Relaxed point defects in PbTb2I2 (P-3m1)

Each is one defect in a periodic cell, named by the atoms that it adds and removes. Nearby atoms may have rearranged, and its site needn't be the most stable one. Unless it was free, the lattice is the bulk crystal's, which may come from another functional.

Tb in place of one Pb atom (I20Pb9Tb21, charge +1), loosely relaxed in r2SCAN+rVV10:
50
Lattice="-10.9756 3.8021 0 -6.5854 -3.8021 -10.6615 -4.3902 -7.6041 10.6615" pbc="T T T"
Tb -15.903 -0.954 -9.421
Tb -10.974 -1.309 -8.898
I -17.428 -2.527 -7.051
I -13.252 -2.506 -7.139
I -15.306 1.16 -7.031
I -8.823 -2.522 -6.913
I -13.132 -5.063 -3.585
I -8.734 -5.124 -3.592
I -17.531 -4.962 -3.64
I -10.94 -1.355 -3.647
I -15.312 -1.289 -3.586
I -6.51 -1.318 -3.603
Tb -19.521 -6.415 -1.757
Tb -10.764 1.066 -1.757
Tb -10.922 -6.369 -1.689
Tb -15.346 -6.257 -1.673
Tb -8.696 -2.588 -1.673
Tb -4.321 -2.59 -1.684
Tb -13.112 -2.525 -1.677
Tb -6.627 1.233 -1.735
Tb -17.523 -2.547 -1.647
Pb -13.108 -7.802 -0.043
Pb -17.514 -7.661 0.019
Pb -8.797 -7.723 0.033
Pb -15.305 -3.792 0.045
Pb -10.929 -3.838 0.015
Pb -6.513 -3.813 0.047
Pb -8.687 -0.019 0.041
Pb -4.191 0.008 -0.042
Pb -13.047 0.099 0.05
Tb -17.51 -5.124 1.723
Tb -13.139 -5.131 1.677
Tb -8.729 -5.117 1.711
Tb -15.29 -1.275 1.742
Tb -10.896 -1.296 1.729
Tb -6.478 -1.243 1.724
Tb -10.924 -8.909 1.915
Tb -2.177 -1.311 1.972
I -15.323 -6.358 3.634
I -10.973 -6.358 3.622
I -6.539 -6.364 3.641
I -13.082 -2.605 3.615
I -8.666 -2.524 3.57
I -4.383 -2.608 3.733
I -9.284 -4.711 6.731
I -13.172 -5.115 6.974
I -4.418 -5.288 7.21
I -17.4 -4.962 7.204
Tb -7.304 -5.95 8.369
Tb -5.291 -7.121 9.902

Tb in place of one Pb atom (I20Pb9Tb21, charge +3), loosely relaxed in r2SCAN+rVV10:
50
Lattice="-10.9756 3.8021 0 -6.5854 -3.8021 -10.6615 -4.3902 -7.6041 10.6615" pbc="T T T"
Tb -11.047 -1.306 -8.946
Tb -15.269 -1.514 -8.67
I -17.625 -2.581 -6.98
I -15.427 1.176 -7.049
I -13.113 -2.667 -6.928
I -8.949 -2.525 -6.919
I -17.222 -4.96 -3.801
I -13.159 -5.109 -3.566
I -8.807 -5.107 -3.622
I -15.363 -1.289 -3.613
I -6.609 -1.299 -3.636
I -10.996 -1.217 -3.6
Tb -19.394 -6.26 -2.293
Tb -10.987 1.336 -1.79
Tb -10.969 -6.37 -1.716
Tb -6.59 -6.344 -1.725
Tb -8.812 -2.567 -1.738
Tb -4.389 -2.565 -1.749
Tb -13.157 -2.524 -1.708
Tb -6.645 1.21 -1.732
Tb -15.316 -6.386 -1.643
Tb -10.428 -10.551 -0.024
Pb -13.092 -7.827 0.035
Pb -8.881 -7.794 -0.009
Pb -17.813 -7.616 -0.024
Pb -15.376 -3.825 0.005
Pb -10.992 -3.833 -0.001
Pb -6.604 -3.836 -0.031
Pb -8.831 0.02 0.019
Pb -4.374 -0.041 -0.013
Pb -13.12 0.084 0.003
Tb -17.58 -5.079 1.73
Tb -13.203 -5.061 1.704
Tb -8.779 -5.105 1.671
Tb -11.015 -1.305 1.747
Tb -6.58 -1.337 1.715
Tb -15.36 -1.25 1.7
Tb -2.146 -1.2 1.772
Tb -11.081 -8.595 2.246
I -15.411 -6.382 3.591
I -6.584 -6.335 3.593
I -13.211 -2.558 3.631
I -8.752 -2.587 3.576
I -4.346 -2.526 3.607
I -10.974 -6.079 3.755
I -13.141 -5.176 6.925
I -17.603 -5.124 6.935
I -8.868 -5.025 6.992
I -4.436 -5.183 7.089
Tb -6.837 -6.398 8.726

Tb in place of one Pb atom (I20Pb9Tb21, charge -1, atomic moments summing to 2.9 μB), relaxed in r2SCAN+rVV10:
50
Lattice="-10.9756 3.8021 0 -6.5854 -3.8021 -10.6615 -4.3902 -7.6041 10.6615" pbc="T T T"
Tb -15.205 -1.685 -8.645
I -4.559 -2.634 -7.165
I -17.635 -2.638 -6.969
I -12.965 -2.722 -6.894
I -8.926 -2.526 -6.94
I -17.367 -4.996 -3.79
I -13.234 -5.094 -3.593
I -8.851 -5.092 -3.628
I -15.396 -1.271 -3.629
I -6.585 -1.297 -3.649
I -11.004 -1.151 -3.535
Tb -19.648 -6.277 -2.274
Tb -15.427 -6.397 -1.678
Tb -11.047 -6.369 -1.707
Tb -6.64 -6.374 -1.712
Tb -8.809 -2.566 -1.739
Tb -13.19 -2.508 -1.692
Tb -4.359 -2.535 -1.708
Tb -6.57 1.184 -1.686
Tb -10.943 1.513 -1.561
Pb -6.611 -3.846 -0.058
Pb -8.946 -7.796 -0.04
Pb -17.828 -7.648 -0.032
Pb -13.249 -7.629 0.014
Pb -15.422 -3.817 -0.04
Pb -11.01 -3.826 -0.025
Pb -8.783 -0.069 0.001
Pb -13.143 0.039 0.003
Pb -4.345 -0.017 -0.006
Tb -21.111 -7.034 0.364
Tb -17.619 -5.092 1.644
Tb -8.792 -5.113 1.62
Tb -15.36 -1.264 1.644
Tb -1.993 -1.141 1.599
Tb -15.464 -8.869 1.664
Tb -13.252 -5.032 1.683
Tb -10.996 -1.312 1.691
Tb -6.518 -1.343 1.669
Tb -11.266 -8.495 2.091
I -4.28 -2.53 3.526
I -6.613 -6.365 3.567
I -15.455 -6.344 3.596
I -8.732 -2.605 3.562
I -13.22 -2.528 3.615
I -10.962 -6.021 3.75
I -13.149 -5.206 6.939
I -4.501 -4.983 6.887
I -17.557 -5.085 7.021
I -8.719 -5.147 7.113
Tb -6.397 -6.438 9.035

Tb in place of one Pb atom (I20Pb9Tb21, charge -3), loosely relaxed in r2SCAN+rVV10:
50
Lattice="-10.9756 3.8021 0 -6.5854 -3.8021 -10.6615 -4.3902 -7.6041 10.6615" pbc="T T T"
Tb -15.267 -1.587 -8.662
I -4.495 -2.601 -7.105
I -13.048 -2.708 -6.897
I -17.63 -2.643 -6.942
I -8.951 -2.534 -6.927
I -17.462 -5.045 -3.737
I -13.239 -5.081 -3.565
I -8.849 -5.089 -3.596
I -15.405 -1.29 -3.586
I -6.582 -1.307 -3.626
I -11.01 -1.157 -3.518
Tb -19.784 -6.372 -2.203
Tb -15.49 -6.411 -1.658
Tb -11.06 -6.404 -1.682
Tb -6.686 -6.43 -1.668
Tb -13.198 -2.492 -1.651
Tb -8.813 -2.547 -1.711
Tb -4.341 -2.52 -1.691
Tb -6.564 1.219 -1.667
Tb -10.915 1.616 -1.596
Pb -6.601 -3.839 -0.061
Pb -8.936 -7.787 -0.006
Pb -13.255 -7.651 0.011
Pb -17.788 -7.641 0.007
Pb -15.412 -3.833 -0.015
Pb -11.001 -3.831 -0.013
Pb -8.805 -0.016 -0.004
Pb -4.316 -0.002 -0.015
Pb -13.13 0.067 -0.001
Tb -21.053 -7.042 0.154
Tb -8.776 -5.114 1.618
Tb -6.513 -1.306 1.639
Tb -15.337 -1.236 1.635
Tb -1.887 -1.075 1.571
Tb -15.47 -8.894 1.671
Tb -17.635 -5.1 1.659
Tb -13.236 -5.06 1.674
Tb -10.988 -1.28 1.682
Tb -11.248 -8.646 2.021
I -4.287 -2.507 3.503
I -6.598 -6.353 3.572
I -15.432 -6.345 3.595
I -8.743 -2.598 3.562
I -13.204 -2.542 3.599
I -10.953 -6.141 3.702
I -4.507 -4.946 6.838
I -13.122 -5.235 6.894
I -17.58 -5.083 6.984
I -8.72 -5.14 7.108
Tb -6.336 -6.435 9.004

Tb in place of one Pb atom (I20Pb9Tb21, charge -2, atomic moments summing to 0.9 μB), relaxed in r2SCAN+rVV10:
50
Lattice="-10.9756 3.8021 0 -6.5854 -3.8021 -10.6615 -4.3902 -7.6041 10.6615" pbc="T T T"
Tb -15.266 -1.573 -8.635
I -4.501 -2.592 -7.105
I -13.043 -2.707 -6.909
I -17.626 -2.647 -6.942
I -8.945 -2.532 -6.919
I -17.441 -5.039 -3.747
I -13.245 -5.073 -3.574
I -8.847 -5.079 -3.6
I -15.402 -1.289 -3.595
I -6.59 -1.299 -3.63
I -11.008 -1.165 -3.535
Tb -19.746 -6.329 -2.227
Tb -15.454 -6.401 -1.659
Tb -11.057 -6.387 -1.692
Tb -6.679 -6.408 -1.684
Tb -13.2 -2.506 -1.659
Tb -8.815 -2.547 -1.709
Tb -4.356 -2.532 -1.7
Tb -6.549 1.207 -1.676
Tb -10.933 1.507 -1.632
Pb -6.607 -3.84 -0.054
Pb -8.934 -7.784 -0.013
Pb -13.237 -7.664 0.015
Pb -17.809 -7.641 -0.01
Pb -15.42 -3.828 -0.022
Pb -11.006 -3.83 -0.011
Pb -8.792 -0.004 0.015
Pb -4.312 -0.011 -0.015
Pb -13.134 0.062 0.001
Tb -21.059 -7.019 0.172
Tb -8.785 -5.111 1.625
Tb -15.349 -1.245 1.644
Tb -1.916 -1.095 1.599
Tb -15.462 -8.891 1.673
Tb -17.631 -5.091 1.667
Tb -13.25 -5.056 1.678
Tb -10.993 -1.29 1.685
Tb -6.508 -1.312 1.652
Tb -11.24 -8.638 2.044
I -4.266 -2.505 3.508
I -15.439 -6.355 3.6
I -6.602 -6.354 3.572
I -8.741 -2.596 3.56
I -13.207 -2.544 3.599
I -10.976 -6.136 3.703
I -4.506 -4.942 6.844
I -13.127 -5.22 6.906
I -17.573 -5.093 6.993
I -8.715 -5.131 7.108
Tb -6.353 -6.435 8.989

Tb in place of one I atom (I19Pb10Tb21, charge +2), loosely relaxed in r2SCAN+rVV10:
50
Lattice="-10.9756 3.8021 0 -6.5854 -3.8021 -10.6615 -4.3902 -7.6041 10.6615" pbc="T T T"
Tb -15.388 -1.345 -8.966
I -17.566 -2.553 -7.032
I -13.184 -2.514 -7.015
I -8.688 -2.507 -6.939
I -4.506 -2.469 -6.906
Tb -6.681 -1.201 -4.932
I -17.564 -5.054 -3.615
I -13.18 -5.092 -3.621
I -8.759 -5.039 -3.625
I -10.905 -1.296 -3.637
I -15.357 -1.213 -3.623
Tb -10.989 -6.357 -1.71
Tb -19.76 -6.327 -1.714
Tb -15.386 -6.32 -1.711
Tb -6.575 -6.309 -1.724
Tb -13.166 -2.558 -1.725
Tb -8.771 -2.557 -1.705
Tb -4.386 -2.497 -1.728
Tb -10.945 1.234 -1.719
Tb -6.568 1.256 -1.668
Pb -17.586 -7.593 0.03
Pb -13.194 -7.588 0.019
Pb -8.755 -7.596 0.007
Pb -15.371 -3.782 -0.008
Pb -10.965 -3.823 0.015
Pb -6.557 -3.775 -0.015
Pb -13.181 -0.018 -0.037
Pb -8.788 -0.03 -0.007
Pb -4.363 0.015 0.044
Pb -10.965 3.769 -0.005
Tb -10.976 -8.888 1.575
Tb -15.429 -8.831 1.713
Tb -17.539 -5.021 1.711
Tb -13.23 -5.042 1.696
Tb -8.704 -5.026 1.682
Tb -10.982 -1.291 1.717
Tb -6.58 -1.255 1.73
Tb -2.185 -1.348 1.684
Tb -15.357 -1.246 1.726
I -15.389 -6.332 3.642
I -6.587 -6.316 3.631
I -13.179 -2.555 3.625
I -8.786 -2.557 3.629
I -4.367 -2.52 3.633
I -10.969 -6.436 3.722
I -6.595 -8.853 7.037
I -13.114 -5.128 7.042
I -4.376 -5.073 7.044
I -8.805 -5.09 7.062
Tb -6.581 -6.343 8.968

Tb in place of one I atom (I19Pb10Tb21, charge -2), relaxed in r2SCAN+rVV10:
50
Lattice="-10.9756 3.8021 0 -6.5854 -3.8021 -10.6615 -4.3902 -7.6041 10.6615" pbc="T T T"
Tb -15.372 -1.316 -8.963
I -17.57 -2.556 -7.028
I -13.158 -2.553 -7.018
I -8.681 -2.461 -6.902
I -4.453 -2.501 -6.93
Tb -6.357 -0.894 -4.64
I -11.051 -1.25 -3.654
I -17.575 -5.099 -3.611
I -13.207 -5.085 -3.614
I -8.814 -5.098 -3.644
I -15.388 -1.254 -3.627
Tb -8.754 -2.487 -1.819
Tb -4.413 -2.519 -1.757
Tb -19.753 -6.36 -1.664
Tb -15.37 -6.378 -1.678
Tb -10.978 -6.359 -1.682
Tb -6.58 -6.333 -1.693
Tb -13.167 -2.543 -1.687
Tb -10.98 1.248 -1.689
Tb -6.579 1.217 -1.646
Pb -6.61 -3.774 -0.052
Pb -17.565 -7.618 0.039
Pb -13.177 -7.609 0.01
Pb -8.783 -7.606 0.014
Pb -15.391 -3.811 -0.029
Pb -10.924 -3.784 -0.035
Pb -13.2 0.015 -0.019
Pb -8.803 -0.025 0.004
Pb -4.36 -0.017 0.039
Pb -10.966 3.768 0.023
Tb -4.421 -5.061 1.643
Tb -13.189 -5.026 1.628
Tb -15.36 -8.87 1.711
Tb -10.977 -8.888 1.657
Tb -17.551 -5.059 1.69
Tb -8.732 -5.046 1.658
Tb -11.016 -1.274 1.674
Tb -6.61 -1.258 1.677
Tb -2.192 -1.282 1.718
I -15.342 -6.315 3.613
I -6.563 -6.331 3.621
I -8.79 -2.564 3.623
I -4.395 -2.552 3.618
I -13.188 -2.547 3.608
I -11.031 -6.393 3.657
I -8.81 -5.164 7.024
I -17.556 -5.041 7.016
I -13.122 -5.139 7.052
I -4.38 -5.088 7.056
Tb -6.577 -6.351 9.004

Tb in place of one I atom (I19Pb10Tb21, charge +1, atomic moments summing to 0.6 μB), relaxed in r2SCAN+rVV10:
50
Lattice="-10.9756 3.8021 0 -6.5854 -3.8021 -10.6615 -4.3902 -7.6041 10.6615" pbc="T T T"
Tb -15.385 -1.322 -8.951
I -17.575 -2.557 -7.033
I -13.174 -2.534 -7.019
I -8.697 -2.496 -6.918
I -4.488 -2.469 -6.891
Tb -6.642 -1.164 -4.753
I -17.565 -5.069 -3.626
I -13.18 -5.09 -3.616
I -8.768 -5.056 -3.629
I -15.347 -1.269 -3.644
I -10.932 -1.28 -3.64
Tb -4.39 -2.511 -1.786
Tb -19.749 -6.34 -1.707
Tb -15.392 -6.339 -1.705
Tb -10.983 -6.346 -1.707
Tb -6.574 -6.323 -1.727
Tb -13.16 -2.549 -1.718
Tb -8.779 -2.549 -1.705
Tb -10.964 1.243 -1.715
Tb -6.59 1.261 -1.705
Pb -17.582 -7.596 0.036
Pb -13.185 -7.6 0.018
Pb -8.765 -7.597 0.003
Pb -15.372 -3.794 -0.007
Pb -10.978 -3.821 0.018
Pb -6.556 -3.783 -0.029
Pb -13.183 -0.005 -0.034
Pb -8.783 -0.016 0.002
Pb -4.377 0.002 0.009
Pb -10.965 3.778 0.008
Tb -10.97 -8.88 1.623
Tb -15.406 -8.849 1.711
Tb -13.213 -5.051 1.692
Tb -17.545 -5.035 1.708
Tb -8.722 -5.033 1.678
Tb -15.359 -1.251 1.706
Tb -10.993 -1.284 1.702
Tb -6.582 -1.262 1.712
Tb -2.192 -1.32 1.691
I -15.382 -6.335 3.632
I -6.584 -6.323 3.622
I -13.18 -2.555 3.622
I -8.792 -2.552 3.622
I -4.375 -2.528 3.631
I -10.969 -6.405 3.722
I -13.154 -5.099 7.028
I -8.781 -5.088 7.044
I -4.374 -5.066 7.041
I -17.524 -5.037 7.018
Tb -6.574 -6.342 8.962

Pb in place of one Tb atom (I20Pb11Tb19, charge -1), relaxed in r2SCAN+rVV10:
50
Lattice="-10.9756 3.8021 0 -6.5854 -3.8021 -10.6615 -4.3902 -7.6041 10.6615" pbc="T T T"
Tb -10.959 -1.307 -8.932
Tb -15.351 -1.247 -8.942
I -13.204 -2.602 -7.064
I -17.582 -2.535 -7.043
I -9.063 -2.719 -6.927
I -15.077 1.096 -6.933
I -6.58 -1.262 -3.674
I -17.557 -5.092 -3.635
I -13.143 -5.059 -3.63
I -8.774 -5.082 -3.612
I -15.357 -1.295 -3.626
I -10.986 -1.246 -3.621
Tb -10.957 -6.355 -1.668
Tb -19.759 -6.339 -1.658
Tb -15.357 -6.344 -1.723
Tb -17.541 -2.556 -1.714
Tb -13.167 -2.544 -1.702
Tb -8.77 -2.525 -1.729
Tb -4.398 -2.535 -1.734
Tb -10.982 1.274 -1.721
Tb -6.581 1.266 -1.729
Pb -17.545 -7.619 -0.004
Pb -13.218 -7.571 -0.02
Pb -8.715 -7.581 -0.003
Pb -15.352 -3.822 -0.007
Pb -10.955 -3.789 -0.017
Pb -6.591 -3.809 -0.032
Pb -13.18 0.008 -0.02
Pb -8.783 0.01 -0.026
Pb -4.393 -0.006 -0.024
Pb -10.993 3.737 -0.008
Pb -10.977 -8.875 1.573
Tb -17.541 -5.106 1.735
Tb -13.13 -5.053 1.719
Tb -8.797 -5.053 1.724
Tb -15.379 -1.279 1.662
Tb -6.601 -1.277 1.658
Tb -2.234 -1.261 1.728
Tb -10.982 -1.241 1.679
I -15.281 -6.358 3.621
I -6.578 -6.346 3.611
I -4.453 -2.599 3.595
I -13.202 -2.474 3.601
I -8.764 -2.477 3.602
I -10.955 -5.99 3.726
I -13.175 -5.054 7.047
I -8.752 -5.076 7.036
I -17.552 -5.049 7.035
I -4.371 -5.068 7.063
Tb -6.566 -6.328 8.983

Pb in place of one I atom (I19Pb11Tb20, charge +1), loosely relaxed in r2SCAN+rVV10:
50
Lattice="-10.9756 3.8021 0 -6.5854 -3.8021 -10.6615 -4.3902 -7.6041 10.6615" pbc="T T T"
Tb -11.045 -1.339 -9.026
Tb -15.411 -1.257 -8.947
I -13.19 -2.577 -7.092
I -8.849 -2.586 -7.123
I -17.603 -2.513 -7.034
I -4.461 -2.524 -7.005
I -17.575 -5.08 -3.67
I -15.279 -1.415 -3.727
I -11.023 -1.289 -3.666
I -13.18 -5.118 -3.647
I -8.834 -5.05 -3.63
Pb -6.348 -1.435 -2.516
Tb -3.856 -2.806 -1.895
Tb -17.576 -2.563 -1.792
Tb -10.874 1.286 -1.758
Tb -11.011 -6.367 -1.71
Tb -19.79 -6.273 -1.732
Tb -15.39 -6.317 -1.721
Tb -13.187 -2.655 -1.713
Tb -9.073 -2.593 -1.675
Pb -6.529 -3.744 -0.219
Pb -4.424 -0.058 -0.247
Pb -13.218 -7.64 -0.018
Pb -8.783 -7.568 -0.008
Pb -17.61 -7.503 0.039
Pb -15.416 -3.809 0.013
Pb -12.987 -0.122 0.046
Pb -8.83 -0.001 0.027
Pb -11.076 -3.878 0.091
Tb -6.577 -1.263 1.615
Tb -2.192 -1.323 1.612
Tb -15.316 -1.214 1.641
Tb -11.011 -8.876 1.691
Tb -8.744 -5.03 1.664
Tb -13.27 -5.127 1.776
Tb -17.623 -5.007 1.773
Tb -10.893 -1.325 1.83
I -4.373 -2.518 3.542
I -15.449 -6.446 3.606
I -10.97 -6.35 3.604
I -6.57 -6.229 3.579
I -13.222 -2.565 3.618
I -8.677 -2.559 3.628
I -17.382 -5.039 6.896
I -13.178 -4.99 6.962
I -8.842 -5.044 7.008
I -4.376 -5.017 6.976
Tb -6.561 -6.312 8.84
Tb -11.083 -6.079 8.946
Pb -4.406 -7.588 10.608

Pb in place of one I atom (I19Pb11Tb20, charge +3), relaxed in r2SCAN+rVV10:
50
Lattice="-10.9756 3.8021 0 -6.5854 -3.8021 -10.6615 -4.3902 -7.6041 10.6615" pbc="T T T"
Tb -15.349 -1.225 -8.993
I -17.502 -2.6 -7.14
I -13.215 -2.57 -7.081
I -8.841 -2.61 -7.118
I -4.441 -2.549 -7.039
I -17.548 -5.06 -3.692
I -13.171 -5.109 -3.677
I -8.832 -5.147 -3.686
I -15.336 -1.318 -3.705
I -10.986 -1.345 -3.694
Pb -6.608 -1.256 -2.217
Tb -10.902 1.274 -1.877
Tb -11.033 -6.433 -1.755
Tb -19.766 -6.261 -1.781
Tb -4.015 -2.76 -1.754
Tb -17.576 -2.581 -1.807
Tb -13.208 -2.631 -1.774
Tb -15.353 -6.274 -1.747
Tb -9.138 -2.809 -1.707
Pb -4.39 -0.018 -0.168
Pb -6.565 -3.782 -0.148
Pb -8.737 -0.051 -0.147
Pb -13.228 -7.656 -0.01
Pb -8.784 -7.577 -0.011
Pb -15.4 -3.776 0.019
Pb -12.957 -0.098 -0.015
Pb -17.572 -7.402 0.06
Pb -11.137 -3.959 0.064
Tb -2.132 -1.323 1.648
Tb -15.434 -8.874 1.717
Tb -11.012 -8.904 1.689
Tb -8.832 -5.082 1.724
Tb -6.547 -1.273 1.674
Tb -15.286 -1.222 1.686
Tb -13.3 -5.16 1.81
Tb -17.616 -4.931 1.814
Tb -10.886 -1.401 1.75
I -10.997 -6.384 3.629
I -6.559 -6.174 3.596
I -8.707 -2.564 3.616
I -13.159 -2.543 3.597
I -4.339 -2.518 3.563
I -15.473 -6.404 3.664
I -17.53 -5.066 6.927
I -4.368 -5.069 6.943
I -13.122 -4.997 6.946
I -8.767 -4.999 6.98
Tb -6.544 -6.32 8.82
Tb -10.951 -5.891 8.953
Pb -15.359 -3.817 10.573

Pb in place of one I atom (I19Pb11Tb20, charge +2, atomic moments summing to 0.6 μB), loosely relaxed in r2SCAN+rVV10:
50
Lattice="-10.9756 3.8021 0 -6.5854 -3.8021 -10.6615 -4.3902 -7.6041 10.6615" pbc="T T T"
Tb -15.37 -1.255 -9
I -17.535 -2.564 -7.098
I -13.203 -2.574 -7.094
I -8.848 -2.601 -7.127
I -4.453 -2.553 -7.045
I -17.559 -5.06 -3.681
I -13.171 -5.102 -3.667
I -8.83 -5.117 -3.668
I -15.321 -1.355 -3.711
I -10.99 -1.339 -3.674
Pb -6.507 -1.269 -2.287
Tb -19.778 -6.263 -1.763
Tb -3.991 -2.791 -1.783
Tb -17.579 -2.569 -1.788
Tb -10.898 1.267 -1.828
Tb -11.025 -6.413 -1.736
Tb -15.363 -6.275 -1.737
Tb -9.098 -2.752 -1.688
Tb -13.196 -2.636 -1.745
Pb -4.406 -0.017 -0.198
Pb -6.558 -3.788 -0.143
Pb -8.744 -0.056 -0.118
Pb -13.225 -7.651 -0.02
Pb -8.79 -7.578 -0.011
Pb -15.401 -3.786 0.019
Pb -12.969 -0.109 0.016
Pb -17.584 -7.422 0.058
Pb -11.108 -3.933 0.074
Tb -6.556 -1.276 1.648
Tb -2.154 -1.325 1.627
Tb -15.438 -8.89 1.68
Tb -11.018 -8.9 1.681
Tb -8.794 -5.076 1.704
Tb -15.307 -1.211 1.675
Tb -13.284 -5.147 1.794
Tb -17.621 -4.947 1.799
Tb -10.879 -1.366 1.765
I -15.461 -6.413 3.642
I -10.986 -6.385 3.621
I -6.563 -6.209 3.61
I -13.169 -2.555 3.598
I -8.691 -2.56 3.613
I -4.348 -2.509 3.556
I -17.495 -5.078 6.93
I -13.165 -4.987 6.946
I -4.372 -5.052 6.953
I -8.788 -5.003 6.983
Tb -6.554 -6.321 8.826
Tb -11 -5.914 8.934
Pb -15.368 -3.812 10.576

I in place of one Tb atom (I21Pb10Tb19, charge +2), relaxed in r2SCAN+rVV10:
50
Lattice="-10.9756 3.8021 0 -6.5854 -3.8021 -10.6615 -4.3902 -7.6041 10.6615" pbc="T T T"
Tb -15.151 -1.238 -8.706
Tb -10.938 -1.476 -8.588
I -17.515 -2.567 -6.959
I -15.304 1.262 -7.003
I -13.188 -2.726 -6.871
I -8.732 -2.695 -6.943
I -17.767 -5.055 -3.764
I -11.037 -1.36 -3.717
I -15.267 -1.193 -3.739
I -13.033 -5.083 -3.62
I -8.954 -5.048 -3.602
I -6.622 -1.238 -3.626
Tb -15.487 -6.25 -2.156
Tb -17.501 -2.407 -2.059
Tb -11.022 1.176 -2.033
Tb -13.202 -2.532 -1.725
Tb -8.844 -2.495 -1.741
Tb -4.43 -2.494 -1.724
Tb -6.525 1.27 -1.705
Tb -11.005 -6.38 -1.539
Tb -19.711 -6.312 -1.507
Pb -15.52 -3.834 -0.119
Pb -6.697 -3.827 -0.067
Pb -13.16 0.037 -0.064
Pb -8.854 0.135 -0.036
Pb -17.293 -7.604 0.066
Pb -13.796 -7.419 0.07
Pb -8.321 -7.431 0.115
Pb -11.035 -3.793 0.056
Pb -4.368 -0.039 0.097
Pb -10.814 3.352 0.117
I -11.033 -8.767 0.554
Tb -4.444 -5.083 1.626
Tb -6.657 -1.297 1.696
Tb -11.03 -1.182 1.717
Tb -13.176 -4.98 1.882
Tb -8.856 -4.966 1.895
Tb -2.26 -1.346 1.876
Tb -17.444 -5.164 1.981
I -4.513 -2.641 3.616
I -13.271 -2.414 3.623
I -6.534 -6.293 3.678
I -11.017 -6.198 3.656
I -8.813 -2.433 3.691
I -15.264 -6.368 3.836
I -8.688 -5.179 7.019
I -6.662 -8.756 7.051
I -13.075 -4.969 7.081
I -4.351 -5.096 7.208
Tb -6.54 -6.334 9.135

I in place of one Tb atom (I21Pb10Tb19, charge +4), relaxed in r2SCAN+rVV10:
50
Lattice="-10.9756 3.8021 0 -6.5854 -3.8021 -10.6615 -4.3902 -7.6041 10.6615" pbc="T T T"
Tb -15.15 -1.204 -8.65
Tb -10.911 -1.417 -8.544
I -17.501 -2.541 -6.965
I -4.401 -2.532 -6.952
I -13.146 -2.698 -6.869
I -8.728 -2.689 -6.938
I -17.873 -4.977 -3.812
I -12.982 -5.069 -3.668
I -10.999 -1.431 -3.708
I -15.272 -1.222 -3.699
I -8.92 -5.055 -3.579
I -6.638 -1.251 -3.596
Tb -15.529 -6.292 -2.499
Tb -11.02 1.153 -2.1
Tb -6.552 -6.228 -2.026
Tb -13.167 -2.561 -1.733
Tb -8.836 -2.504 -1.688
Tb -4.422 -2.503 -1.74
Tb -6.538 1.27 -1.746
Tb -10.983 -6.379 -1.561
Tb -19.746 -6.295 -1.544
Pb -15.479 -4.083 -0.106
Pb -13.161 0.026 -0.075
Pb -17.272 -7.536 0.021
Pb -13.995 -7.129 0.001
Pb -6.64 -3.855 -0.023
Pb -8.854 0.19 -0.017
Pb -8.359 -7.458 0.147
Pb -11.051 -3.819 0.109
Pb -4.339 0.051 0.083
Pb -10.78 3.314 0.092
I -11.184 -8.799 0.488
Tb -15.384 -1.328 1.642
Tb -6.648 -1.273 1.714
Tb -11.015 -1.186 1.747
Tb -8.83 -4.994 1.935
Tb -2.241 -1.334 1.898
Tb -17.521 -5.151 2.092
Tb -13.106 -4.977 2.081
I -4.487 -2.659 3.587
I -10.946 -6.291 3.7
I -6.504 -6.28 3.701
I -13.242 -2.385 3.679
I -8.799 -2.419 3.705
I -15.294 -6.374 3.907
I -8.678 -5.263 6.944
I -6.657 -8.753 7.037
I -13.069 -4.954 7.061
I -4.363 -5.062 7.159
Tb -6.537 -6.323 9.033

I in place of one Tb atom (I21Pb10Tb19, charge -2), relaxed in r2SCAN+rVV10:
50
Lattice="-10.9756 3.8021 0 -6.5854 -3.8021 -10.6615 -4.3902 -7.6041 10.6615" pbc="T T T"
Tb -15.411 -1.2 -8.943
I -17.599 -2.577 -7.051
I -13.212 -2.517 -7.127
I -15.253 1.172 -6.996
I -9.458 -3.14 -6.713
I -6.572 -1.249 -3.697
I -13.151 2.429 -3.724
I -17.568 -5.106 -3.624
I -13.127 -5.123 -3.597
I -8.597 -5.076 -3.63
I -15.347 -1.345 -3.614
I -10.993 -1.244 -3.594
Tb -10.735 -6.3 -1.79
Tb -15.469 -6.31 -1.69
Tb -13.151 -2.588 -1.687
Tb -4.387 -2.57 -1.748
Tb -8.745 -2.504 -1.724
Tb -10.968 1.295 -1.691
Tb -6.563 1.283 -1.731
Tb -19.777 -6.34 -1.602
Tb -17.504 -2.614 -1.634
Pb -13.13 -7.619 -0.369
Pb -4.351 -0.009 -0.079
Pb -17.526 -7.658 0.036
Pb -10.916 -3.82 -0.029
Pb -6.562 -3.796 -0.041
Pb -13.17 -0.031 -0.042
Pb -8.771 0.03 -0.035
Pb -11.033 -11.348 0.062
Pb -8.823 -7.615 0.085
Pb -15.308 -3.875 0.054
Tb -6.559 -1.244 1.627
Tb -15.18 -8.935 1.723
Tb -13.007 -5.206 1.745
Tb -17.614 -5.107 1.738
Tb -8.74 -5.051 1.727
Tb -15.366 -1.301 1.652
Tb -10.963 -1.258 1.656
Tb -2.236 -1.306 1.7
I -12.156 -8.172 2.243
I -13.195 -2.501 3.546
I -6.562 -6.362 3.623
I -15.356 -6.327 3.605
I -4.505 -2.69 3.571
I -8.684 -2.346 3.572
I -10.752 -5.461 3.99
I -4.279 -5.103 6.991
I -13.175 -5.041 7.07
I -8.669 -5.03 7.082
Tb -6.503 -6.528 8.831
